Relaxed structures from a DFT study of Mg on Pd's site at the 1/2⟨110⟩ edge dislocation in Pd (Fm-3m)

They can include metastable forms and reference structures, such as a clean host or a free molecule. Learned potentials proposed many of the starting structures, and made any amorphous part.

The defect in the dipole's cell (MgPd743), relaxed in PBEsol with the first 502 atoms held:
744
Lattice="42.7653 0 0 0.0709 26.8455 2.3746 0 0 9.4982" pbc="T T T"
Pd 19.952 1.072 0.744
Pd 17.099 1.223 0.717
Pd 11.375 1.429 0.677
Pd 14.242 1.353 0.69
Pd 28.56 7.422 0.691
Pd 31.296 7.415 0.692
Pd 34.032 7.45 0.688
Pd 25.825 7.469 0.686
Pd 36.768 7.527 0.678
Pd 23.094 7.56 0.677
Pd 17.703 7.836 0.699
Pd 2.09 7.926 0.721
Pd 28.476 0.742 0.797
Pd 31.314 0.733 0.797
Pd 25.638 0.809 0.789
Pd 34.149 0.783 0.792
Pd 22.799 0.926 0.769
Pd 36.985 0.884 0.775
Pd 39.826 1.018 0.753
Pd 15.075 7.994 0.783
Pd 4.701 8.055 0.832
Pd 12.482 8.064 0.921
Pd 9.889 8.043 1.013
Pd 7.291 8.064 0.969
Pd 1.243 3.424 1.444
Pd 15.761 3.484 1.424
Pd 4.111 3.552 1.403
Pd 7.01 3.616 1.367
Pd 9.948 3.619 1.358
Pd 12.875 3.589 1.381
Pd 29.904 2.946 1.537
Pd 27.099 2.981 1.532
Pd 32.707 2.965 1.535
Pd 35.514 3.035 1.523
Pd 24.288 3.066 1.517
Pd 38.33 3.146 1.502
Pd 21.464 3.19 1.493
Pd 18.623 3.336 1.463
Pd 41.16 3.28 1.475
Pd 27.237 9.691 1.487
Pd 29.941 9.666 1.484
Pd 32.646 9.678 1.485
Pd 35.349 9.732 1.488
Pd 24.538 9.759 1.493
Pd 38.043 9.832 1.492
Pd 21.853 9.876 1.502
Pd 19.187 10.027 1.525
Pd 40.721 9.968 1.505
Pd 24.655 16.544 1.531
Pd 27.312 16.476 1.466
Pd 35.27 16.51 1.518
Pd 16.535 10.191 1.566
Pd 13.882 10.313 1.624
Pd 22.004 16.691 1.582
Pd 19.348 16.853 1.617
Pd 16.674 16.993 1.633
Pd 11.226 10.348 1.686
Pd 8.475 5.786 1.98
Pd 11.438 5.781 2
Pd 14.426 5.729 2.107
Pd 5.493 5.775 2.059
Pd 28.671 18.769 2.139
Pd 31.27 18.771 2.126
Pd 39.642 5.413 2.242
Pd 20.17 5.457 2.229
Pd 42.453 5.544 2.21
Pd 17.334 5.599 2.187
Pd 2.546 5.68 2.16
Pd 33.861 18.747 2.239
Pd 25.754 5.236 2.28
Pd 28.529 5.183 2.29
Pd 31.3 5.176 2.292
Pd 34.073 5.216 2.284
Pd 22.97 5.331 2.259
Pd 36.852 5.298 2.267
Pd 28.608 11.935 2.284
Pd 31.292 11.929 2.282
Pd 25.925 11.978 2.299
Pd 33.977 11.957 2.293
Pd 36.66 12.037 2.307
Pd 23.247 12.076 2.317
Pd 20.579 12.222 2.337
Pd 26.081 18.765 2.265
Pd 17.918 12.384 2.362
Pd 15.253 12.525 2.39
Pd 23.479 18.884 2.389
Pd 20.831 19.043 2.447
Pd 27.077 25.413 2.45
Pd 24.215 25.512 2.43
Pd 35.701 25.475 2.435
Pd 21.361 25.654 2.402
Pd 18.509 25.806 2.376
Pd 15.665 25.943 2.352
Pd 18.136 19.185 2.457
Pd 29.957 25.375 2.454
Pd 32.839 25.394 2.452
Pd 21.734 7.62 3.048
Pd 38.132 7.58 3.047
Pd 40.849 7.706 3.042
Pd 38.405 0.949 3.139
Pd 21.376 0.997 3.132
Pd 18.526 1.148 3.105
Pd 15.671 1.293 3.078
Pd 12.811 1.399 3.056
Pd 27.192 7.44 3.064
Pd 29.928 7.414 3.066
Pd 32.664 7.428 3.065
Pd 24.458 7.51 3.056
Pd 35.4 7.484 3.058
Pd 0.767 7.849 3.065
Pd 19.036 7.759 3.056
Pd 16.382 7.917 3.107
Pd 3.401 8 3.143
Pd 27.286 14.213 3.079
Pd 29.957 14.196 3.06
Pd 32.628 14.201 3.073
Pd 35.302 14.25 3.103
Pd 24.613 14.282 3.111
Pd 21.947 14.417 3.14
Pd 29.895 0.73 3.172
Pd 27.057 0.769 3.169
Pd 32.732 0.751 3.17
Pd 35.567 0.828 3.159
Pd 24.219 0.863 3.154
Pd 13.777 8.047 3.224
Pd 19.286 14.579 3.166
Pd 16.62 14.729 3.186
Pd 16.91 21.475 3.249
Pd 5.997 8.076 3.279
Pd 22.554 21.204 3.323
Pd 19.713 21.346 3.279
Pd 8.589 8.047 3.383
Pd 11.187 8.053 3.356
Pd 25.473 21.079 3.41
Pd 34.409 21.052 3.43
Pd 28.462 21.038 3.511
Pd 31.424 21.034 3.52
Pd 8.476 3.621 3.733
Pd 11.417 3.611 3.74
Pd 17.194 3.412 3.819
Pd 42.581 3.352 3.835
Pd 2.674 3.493 3.799
Pd 14.322 3.546 3.776
Pd 5.555 3.595 3.758
Pd 28.638 16.471 3.814
Pd 31.287 16.468 3.807
Pd 31.305 2.949 3.912
Pd 25.695 3.018 3.901
Pd 28.502 2.957 3.91
Pd 34.11 2.994 3.905
Pd 22.878 3.124 3.88
Pd 36.921 3.086 3.888
Pd 39.743 3.211 3.863
Pd 20.046 3.261 3.853
Pd 25.887 9.719 3.865
Pd 28.589 9.673 3.86
Pd 31.293 9.667 3.858
Pd 33.998 9.699 3.861
Pd 23.193 9.812 3.871
Pd 36.698 9.776 3.864
Pd 20.518 9.949 3.886
Pd 39.384 9.897 3.871
Pd 17.86 10.109 3.918
Pd 25.983 16.498 3.874
Pd 33.941 16.477 3.86
Pd 23.329 16.611 3.933
Pd 36.597 16.566 3.922
Pd 12.553 10.34 4.032
Pd 15.209 10.262 3.968
Pd 20.678 16.774 3.976
Pd 18.014 16.927 4.001
Pd 15.33 17.049 4.011
Pd 21.264 23.466 4.046
Pd 18.42 23.614 4.015
Pd 15.594 23.741 3.99
Pd 27.017 23.224 4.127
Pd 29.948 23.201 4.147
Pd 32.884 23.208 4.133
Pd 24.128 23.321 4.086
Pd 35.778 23.281 4.095
Pd 6.989 5.788 4.382
Pd 9.954 5.783 4.352
Pd 12.933 5.767 4.423
Pd 4.006 5.738 4.491
Pd 15.892 5.67 4.529
Pd 29.97 18.778 4.488
Pd 32.567 18.753 4.546
Pd 24.363 5.279 4.645
Pd 21.572 5.391 4.62
Pd 38.245 5.352 4.63
Pd 18.758 5.527 4.585
Pd 41.043 5.477 4.601
Pd 1.108 5.613 4.563
Pd 27.376 18.756 4.569
Pd 27.142 5.204 4.661
Pd 29.914 5.174 4.666
Pd 32.686 5.19 4.664
Pd 35.461 5.252 4.652
Pd 29.95 11.928 4.655
Pd 32.635 11.937 4.661
Pd 24.585 12.019 4.683
Pd 27.267 11.95 4.665
Pd 35.319 11.989 4.675
Pd 21.912 12.145 4.7
Pd 37.998 12.097 4.69
Pd 19.249 12.303 4.723
Pd 24.784 18.811 4.709
Pd 35.158 18.776 4.685
Pd 17.086 25.878 4.738
Pd 14.246 25.999 4.718
Pd 16.587 12.46 4.75
Pd 13.917 12.572 4.78
Pd 22.162 18.965 4.8
Pd 19.489 19.117 4.83
Pd 16.778 19.246 4.829
Pd 28.514 25.386 4.828
Pd 31.4 25.377 4.828
Pd 34.272 25.427 4.82
Pd 25.645 25.455 4.817
Pd 37.128 25.535 4.797
Pd 22.787 25.58 4.791
Pd 19.934 25.73 4.764
Pd 11.375 1.429 5.426
Pd 14.242 1.353 5.44
Pd 28.56 7.422 5.44
Pd 31.296 7.415 5.441
Pd 34.032 7.45 5.437
Pd 25.825 7.469 5.435
Pd 36.768 7.527 5.427
Pd 23.094 7.56 5.426
Pd 39.493 7.641 5.417
Pd 20.381 7.686 5.423
Pd 17.703 7.836 5.448
Pd 42.196 7.776 5.423
Pd 28.622 14.201 5.441
Pd 31.292 14.196 5.437
Pd 28.476 0.742 5.546
Pd 31.314 0.733 5.546
Pd 25.638 0.809 5.538
Pd 34.149 0.783 5.541
Pd 22.799 0.926 5.518
Pd 36.985 0.884 5.524
Pd 39.826 1.018 5.502
Pd 19.952 1.072 5.493
Pd 17.099 1.223 5.466
Pd 2.09 7.926 5.47
Pd 15.075 7.994 5.532
Pd 25.949 14.239 5.47
Pd 33.965 14.218 5.462
Pd 23.279 14.343 5.501
Pd 36.638 14.301 5.492
Pd 20.617 14.498 5.528
Pd 4.701 8.055 5.581
Pd 17.954 14.658 5.551
Pd 15.282 14.788 5.569
Pd 18.308 21.413 5.638
Pd 15.515 21.529 5.611
Pd 7.291 8.064 5.718
Pd 12.482 8.064 5.67
Pd 24 21.135 5.733
Pd 35.89 21.095 5.75
Pd 21.126 21.276 5.673
Pd 9.889 8.043 5.763
Pd 26.969 21.048 5.843
Pd 29.944 21.037 5.902
Pd 32.912 21.034 5.86
Pd 7.01 3.616 6.116
Pd 9.948 3.619 6.107
Pd 12.875 3.589 6.13
Pd 21.464 3.19 6.242
Pd 18.623 3.336 6.212
Pd 41.16 3.28 6.225
Pd 1.243 3.424 6.193
Pd 15.761 3.484 6.173
Pd 4.111 3.552 6.153
Pd 27.237 9.691 6.236
Pd 29.941 9.666 6.233
Pd 32.646 9.678 6.234
Pd 35.349 9.732 6.237
Pd 24.538 9.759 6.242
Pd 38.043 9.832 6.241
Pd 27.312 16.476 6.215
Pd 29.963 16.471 6.176
Pd 32.613 16.466 6.203
Pd 29.904 2.946 6.286
Pd 27.099 2.981 6.281
Pd 32.707 2.965 6.284
Pd 35.514 3.035 6.272
Pd 24.288 3.066 6.266
Pd 38.33 3.146 6.251
Pd 21.853 9.876 6.251
Pd 19.187 10.027 6.274
Pd 40.721 9.968 6.254
Pd 16.535 10.191 6.316
Pd 24.655 16.544 6.28
Pd 35.27 16.51 6.268
Pd 22.004 16.691 6.331
Pd 11.226 10.348 6.435
Pd 13.882 10.313 6.373
Pd 19.348 16.853 6.366
Pd 16.674 16.993 6.382
Pd 22.693 23.391 6.439
Pd 19.839 23.541 6.404
Pd 17.005 23.681 6.376
Pd 28.478 23.206 6.516
Pd 31.42 23.2 6.519
Pd 34.336 23.234 6.49
Pd 25.568 23.262 6.482
Pd 8.475 5.786 6.729
Pd 11.438 5.781 6.749
Pd 5.493 5.775 6.808
Pd 17.334 5.599 6.937
Pd 2.546 5.68 6.909
Pd 14.426 5.729 6.856
Pd 28.671 18.769 6.888
Pd 31.27 18.771 6.875
Pd 25.754 5.236 7.029
Pd 28.529 5.183 7.039
Pd 31.3 5.176 7.041
Pd 34.073 5.216 7.034
Pd 22.97 5.331 7.008
Pd 36.852 5.298 7.016
Pd 39.642 5.413 6.991
Pd 20.17 5.457 6.978
Pd 42.453 5.544 6.959
Pd 28.608 11.935 7.033
Pd 31.292 11.929 7.031
Pd 25.925 11.978 7.048
Pd 33.977 11.957 7.042
Pd 33.861 18.747 6.988
Pd 26.081 18.765 7.015
Pd 36.66 12.037 7.057
Pd 23.247 12.076 7.066
Pd 20.579 12.222 7.086
Pd 17.918 12.384 7.111
Pd 15.253 12.525 7.139
Pd 23.479 18.884 7.138
Pd 18.509 25.806 7.125
Pd 15.665 25.943 7.102
Pd 20.831 19.043 7.196
Pd 18.136 19.185 7.206
Pd 27.077 25.413 7.199
Pd 29.957 25.375 7.203
Pd 32.839 25.394 7.201
Pd 24.215 25.512 7.179
Pd 35.701 25.475 7.185
Pd 21.361 25.654 7.152
Pd 15.671 1.293 7.827
Pd 12.811 1.399 7.805
Pd 27.192 7.44 7.813
Pd 29.928 7.414 7.815
Pd 32.664 7.428 7.814
Pd 24.458 7.51 7.805
Pd 35.4 7.484 7.807
Pd 21.734 7.62 7.797
Pd 38.132 7.58 7.796
Pd 40.849 7.706 7.791
Pd 0.767 7.849 7.814
Pd 19.036 7.759 7.804
Pd 27.286 14.213 7.828
Pd 29.957 14.196 7.809
Pd 32.628 14.201 7.822
Pd 29.895 0.73 7.921
Pd 27.057 0.769 7.918
Pd 32.732 0.751 7.919
Pd 35.567 0.828 7.908
Pd 24.219 0.863 7.903
Pd 38.405 0.949 7.887
Pd 21.376 0.997 7.88
Pd 18.526 1.148 7.854
Pd 16.382 7.917 7.856
Pd 3.401 8 7.892
Pd 35.302 14.25 7.852
Pd 24.613 14.282 7.861
Pd 21.947 14.417 7.889
Pd 19.286 14.579 7.915
Pd 16.62 14.729 7.935
Pd 13.777 8.047 7.973
Pd 5.997 8.076 8.028
Pd 19.713 21.346 8.029
Pd 16.91 21.475 7.998
Pd 8.589 8.047 8.132
Pd 11.187 8.053 8.105
Pd 22.554 21.204 8.073
Pd 25.473 21.079 8.159
Pd 34.409 21.052 8.179
Pd 28.462 21.038 8.261
Pd 31.423 21.034 8.269
Pd 2.674 3.493 8.548
Pd 14.322 3.546 8.525
Pd 5.555 3.595 8.507
Pd 8.476 3.621 8.482
Pd 11.417 3.611 8.489
Pd 22.878 3.124 8.629
Pd 36.921 3.086 8.637
Pd 39.743 3.211 8.612
Pd 20.046 3.261 8.602
Pd 17.194 3.412 8.568
Pd 42.581 3.352 8.584
Pd 25.887 9.719 8.614
Pd 28.589 9.673 8.609
Pd 31.293 9.667 8.607
Pd 33.998 9.699 8.61
Pd 23.193 9.812 8.62
Pd 36.698 9.776 8.613
Pd 20.518 9.949 8.635
Pd 39.384 9.897 8.62
Pd 25.983 16.498 8.622
Pd 28.638 16.471 8.563
Pd 31.287 16.468 8.556
Pd 33.941 16.477 8.609
Pd 31.305 2.949 8.66
Pd 25.695 3.018 8.65
Pd 28.502 2.957 8.659
Pd 34.11 2.994 8.654
Pd 17.86 10.109 8.667
Pd 15.209 10.262 8.717
Pd 23.329 16.611 8.682
Pd 36.597 16.566 8.671
Pd 20.678 16.774 8.725
Pd 18.014 16.927 8.75
Pd 15.594 23.741 8.739
Pd 12.553 10.34 8.781
Pd 15.33 17.049 8.76
Pd 24.128 23.321 8.835
Pd 35.778 23.281 8.844
Pd 21.264 23.466 8.795
Pd 18.42 23.614 8.764
Pd 27.017 23.224 8.877
Pd 29.948 23.201 8.896
Pd 32.884 23.208 8.882
Pd 6.989 5.788 9.131
Pd 9.954 5.783 9.101
Pd 4.006 5.738 9.24
Pd 12.933 5.767 9.172
Pd 29.97 18.778 9.237
Pd 18.758 5.527 9.334
Pd 1.108 5.613 9.312
Pd 15.892 5.67 9.278
Pd 27.376 18.756 9.318
Pd 32.567 18.753 9.295
Pd 27.142 5.204 9.41
Pd 29.914 5.174 9.415
Pd 32.686 5.19 9.413
Pd 24.363 5.279 9.394
Pd 35.461 5.252 9.401
Pd 21.572 5.391 9.368
Pd 38.245 5.352 9.379
Pd 41.043 5.477 9.35
Pd 29.95 11.928 9.404
Pd 32.635 11.937 9.41
Pd 24.585 12.02 9.431
Pd 27.267 11.95 9.414
Pd 35.319 11.989 9.424
Pd 21.912 12.145 9.449
Pd 37.998 12.097 9.438
Pd 35.158 18.776 9.434
Pd 19.249 12.303 9.472
Pd 16.587 12.46 9.499
Pd 13.917 12.572 9.529
Pd 24.784 18.811 9.458
Pd 22.162 18.965 9.549
Pd 37.128 25.535 9.546
Pd 22.787 25.58 9.54
Pd 19.934 25.73 9.513
Pd 17.086 25.878 9.487
Pd 14.246 25.999 9.467
Pd 19.489 19.117 9.579
Pd 16.778 19.246 9.578
Pd 28.514 25.386 9.577
Pd 31.4 25.377 9.577
Pd 34.272 25.427 9.569
Pd 25.645 25.455 9.565
Pd 39.493 7.641 10.166
Pd 20.381 7.686 10.172
Pd 42.196 7.776 10.172
Pd 25.949 14.239 10.219
Pd 28.622 14.201 10.19
Pd 31.292 14.196 10.186
Pd 33.965 14.218 10.21
Pd 23.279 14.343 10.25
Pd 36.638 14.301 10.241
Pd 20.617 14.498 10.277
Pd 17.954 14.658 10.3
Pd 15.282 14.788 10.318
Pd 21.126 21.276 10.422
Pd 18.308 21.413 10.386
Pd 15.515 21.529 10.36
Pd 24 21.135 10.482
Pd 35.89 21.095 10.499
Pd 26.969 21.048 10.592
Pd 32.912 21.034 10.609
Pd 29.944 21.037 10.651
Pd 29.963 16.471 10.925
Pd 32.613 16.466 10.952
Pd 17.005 23.681 11.125
Pd 34.336 23.234 11.239
Pd 25.568 23.262 11.231
Pd 22.693 23.391 11.188
Pd 19.839 23.541 11.153
Pd 28.478 23.206 11.265
Pd 31.42 23.2 11.267
Pd 42.673 1.164 0.727
Pd 2.759 1.301 0.7
Pd 5.615 1.403 0.679
Pd 8.49 1.446 0.674
Pd 0.616 10.121 1.537
Pd 3.268 10.27 1.587
Pd 5.924 10.349 1.65
Pd 37.922 16.638 1.572
Pd 40.576 16.795 1.611
Pd 0.484 16.94 1.633
Pd 3.173 17.06 1.638
Pd 5.871 17.13 1.641
Pd 11.283 17.143 1.642
Pd 13.984 17.092 1.638
Pd 8.576 17.154 1.645
Pd 8.577 10.351 1.699
Pd 39.333 12.167 2.324
Pd 41.997 12.32 2.346
Pd 4.318 26.001 2.338
Pd 12.827 26.043 2.336
Pd 7.153 26.076 2.329
Pd 9.99 26.089 2.33
Pd 1.895 12.47 2.375
Pd 4.565 12.584 2.404
Pd 7.239 12.621 2.433
Pd 9.909 12.623 2.442
Pd 12.581 12.602 2.421
Pd 36.458 18.837 2.371
Pd 39.093 18.989 2.441
Mg 4.472 19.344 2.44
Pd 15.415 19.299 2.449
Pd 7.205 19.396 2.434
Pd 9.957 19.406 2.435
Pd 12.687 19.374 2.44
Pd 38.554 25.602 2.408
Pd 41.402 25.748 2.383
Pd 1.48 25.889 2.358
Pd 41.775 19.13 2.459
Pd 1.743 19.255 2.451
Pd 7.05 1.433 3.049
Pd 9.934 1.445 3.05
Pd 41.248 1.091 3.115
Pd 1.332 1.236 3.088
Pd 4.186 1.36 3.063
Pd 37.972 14.366 3.13
Pd 40.635 14.519 3.156
Pd 0.534 14.672 3.179
Pd 3.208 14.801 3.196
Pd 13.942 14.833 3.202
Pd 5.891 14.873 3.211
Pd 8.575 14.893 3.22
Pd 11.259 14.882 3.217
Pd 3.029 21.533 3.228
Pd 5.802 21.609 3.213
Pd 8.574 21.644 3.206
Pd 11.349 21.634 3.212
Pd 14.125 21.575 3.226
Pd 37.343 21.156 3.335
Pd 40.195 21.293 3.287
Pd 0.242 21.422 3.251
Pd 42.053 10.044 3.893
Pd 1.942 10.2 3.935
Pd 4.595 10.322 3.991
Pd 39.248 16.717 3.968
Pd 41.909 16.87 3.997
Pd 1.827 17.007 4.008
Pd 4.521 17.102 4.011
Pd 7.222 17.149 4.014
Pd 12.634 17.123 4.015
Pd 9.93 17.153 4.017
Pd 41.49 23.557 4.021
Pd 1.545 23.7 3.998
Pd 4.367 23.794 3.975
Pd 12.782 23.831 3.972
Pd 7.18 23.87 3.967
Pd 9.977 23.872 3.964
Pd 9.901 10.349 4.075
Pd 7.252 10.355 4.055
Pd 38.644 23.413 4.053
Pd 40.666 12.243 4.708
Pd 0.563 12.398 4.735
Pd 42.82 25.824 4.747
Pd 2.899 25.953 4.721
Pd 5.735 26.048 4.706
Pd 8.575 26.094 4.706
Pd 11.41 26.073 4.707
Pd 3.228 12.533 4.763
Pd 5.902 12.608 4.794
Pd 8.574 12.626 4.816
Pd 11.244 12.617 4.809
Pd 37.771 18.913 4.79
Pd 40.435 19.062 4.829
Pd 0.378 19.194 4.825
Pd 3.107 19.305 4.817
Pd 14.05 19.342 4.819
Pd 5.839 19.376 4.808
Pd 8.577 19.405 4.803
Pd 11.316 19.395 4.811
Pd 39.977 25.674 4.771
Pd 2.758 1.302 5.449
Pd 5.616 1.404 5.428
Pd 8.49 1.445 5.423
Pd 42.673 1.164 5.477
Pd 39.304 14.442 5.518
Pd 41.966 14.598 5.543
Pd 1.87 14.74 5.563
Pd 4.548 14.832 5.584
Pd 7.232 14.887 5.592
Pd 9.917 14.893 5.595
Pd 12.6 14.864 5.585
Pd 41.607 21.358 5.642
Pd 1.637 21.482 5.612
Pd 4.416 21.575 5.593
Pd 7.188 21.634 5.582
Pd 9.959 21.644 5.582
Pd 12.734 21.609 5.592
Pd 38.779 21.224 5.681
Pd 0.616 10.122 6.286
Pd 3.267 10.269 6.335
Pd 37.923 16.639 6.321
Pd 5.772 23.834 6.341
Pd 8.576 23.873 6.339
Pd 11.378 23.858 6.342
Pd 5.924 10.348 6.399
Pd 8.577 10.352 6.448
Pd 40.578 16.796 6.36
Pd 0.482 16.94 6.38
Pd 3.171 17.058 6.383
Pd 5.872 17.129 6.387
Pd 11.281 17.144 6.391
Pd 13.982 17.092 6.387
Pd 8.577 17.154 6.392
Pd 37.214 23.343 6.447
Pd 40.071 23.485 6.411
Pd 0.14 23.626 6.383
Pd 2.961 23.748 6.356
Pd 14.186 23.791 6.354
Pd 39.333 12.167 7.072
Pd 41.997 12.32 7.095
Pd 1.894 12.47 7.123
Pd 36.459 18.837 7.12
Pd 41.401 25.748 7.133
Pd 1.48 25.889 7.107
Pd 4.318 26.008 7.084
Pd 12.828 26.042 7.086
Pd 7.153 26.076 7.078
Pd 9.991 26.089 7.081
Pd 4.564 12.577 7.155
Pd 7.239 12.621 7.182
Pd 9.91 12.624 7.19
Pd 12.581 12.602 7.17
Pd 39.098 18.989 7.19
Pd 41.784 19.131 7.208
Pd 1.728 19.253 7.2
Pd 4.472 19.346 7.19
Pd 15.415 19.299 7.198
Pd 7.221 19.397 7.184
Pd 9.948 19.406 7.184
Pd 12.682 19.374 7.189
Pd 38.554 25.602 7.158
Pd 1.333 1.235 7.837
Pd 4.186 1.358 7.812
Pd 7.05 1.432 7.798
Pd 9.933 1.444 7.799
Pd 41.249 1.09 7.864
Pd 37.972 14.367 7.879
Pd 40.634 14.52 7.905
Pd 0.533 14.671 7.928
Pd 3.207 14.797 7.947
Pd 13.942 14.833 7.951
Pd 5.891 14.87 7.961
Pd 8.576 14.893 7.969
Pd 11.259 14.883 7.966
Pd 40.197 21.293 8.035
Pd 0.238 21.423 8.004
Pd 3.026 21.532 7.98
Pd 5.804 21.609 7.965
Pd 8.577 21.646 7.958
Pd 11.348 21.633 7.961
Pd 14.124 21.574 7.975
Pd 37.346 21.156 8.083
Pd 42.053 10.044 8.642
Pd 1.942 10.198 8.683
Pd 4.595 10.321 8.741
Pd 39.249 16.717 8.717
Pd 41.912 16.872 8.749
Pd 1.554 23.69 8.743
Pd 4.368 23.803 8.715
Pd 12.781 23.831 8.721
Pd 7.172 23.859 8.714
Pd 9.976 23.872 8.714
Pd 9.902 10.348 8.824
Pd 7.252 10.354 8.804
Pd 1.826 17.004 8.761
Pd 4.52 17.102 8.763
Pd 7.223 17.146 8.768
Pd 12.632 17.124 8.764
Pd 9.927 17.155 8.769
Pd 38.645 23.413 8.802
Pd 41.491 23.557 8.771
Pd 40.665 12.242 9.457
Pd 0.561 12.395 9.483
Pd 3.228 12.532 9.513
Pd 5.902 12.607 9.543
Pd 37.771 18.913 9.538
Pd 39.979 25.674 9.52
Pd 42.825 25.819 9.494
Pd 2.9 25.951 9.471
Pd 5.735 26.047 9.456
Pd 8.57 26.089 9.453
Pd 11.409 26.073 9.456
Pd 8.576 12.621 9.564
Pd 11.245 12.617 9.558
Pd 40.435 19.062 9.578
Pd 0.377 19.197 9.585
Pd 3.106 19.305 9.573
Pd 14.05 19.342 9.567
Pd 5.838 19.375 9.563
Pd 8.577 19.407 9.564
Pd 11.315 19.396 9.561
Pd 39.303 14.441 10.267
Pd 41.965 14.596 10.292
Pd 1.865 14.731 10.309
Pd 4.548 14.845 10.327
Pd 7.238 14.877 10.338
Pd 9.918 14.891 10.344
Pd 12.601 14.864 10.334
Pd 4.416 21.574 10.346
Pd 7.186 21.631 10.335
Pd 9.962 21.645 10.334
Pd 12.736 21.61 10.342
Pd 38.777 21.225 10.431
Pd 41.603 21.359 10.394
Pd 1.638 21.48 10.366
Pd 0.142 23.626 11.131
Pd 2.962 23.745 11.107
Pd 5.77 23.83 11.092
Pd 14.186 23.791 11.103
Pd 8.574 23.873 11.087
Pd 11.378 23.858 11.091
Pd 37.214 23.343 11.196
Pd 40.07 23.486 11.16
